Relaxed crystal structures

GaAl3As4 (P-43m), relaxed in r2SCAN+rVV10:
{"group": "P-43m", "cell": {"a": 5.658}, "sites": [["Ga", "1a", 0, 0, 0], ["Al", "3c", 0, 0.5, 0.5], ["As", "4e", 0.2505, 0.2505, 0.2505]]}

AgMgGaTe3 (Cc), relaxed in r2SCAN+rVV10:
{"group": "Cc", "cell": {"a": 7.635, "b": 13.561, "c": 7.606, "beta": 107.55}, "sites": [["Ga", "4a", 0, 0.0792, 0], ["Ag", "4a", -0.0202, 0.4109, -0.0146], ["Mg", "4a", -0.0173, 0.7524, -0.0113], ["Te", "4a", 0.3541, 0.0825, 0.1044], ["Te", "4a", 0.3647, 0.4238, 0.1304], ["Te", "4a", 0.3629, 0.7373, 0.1081]]}

Ga2GeTe (I-42d), relaxed in HSEsol:
{"group": "I-42d", "cell": {"a": 5.915, "c": 11.847}, "sites": [["Ga", "8d", 0.207, 0.25, 0.125], ["Ge", "4a", 0, 0, 0], ["Te", "4b", 0, 0, 0.5]]}
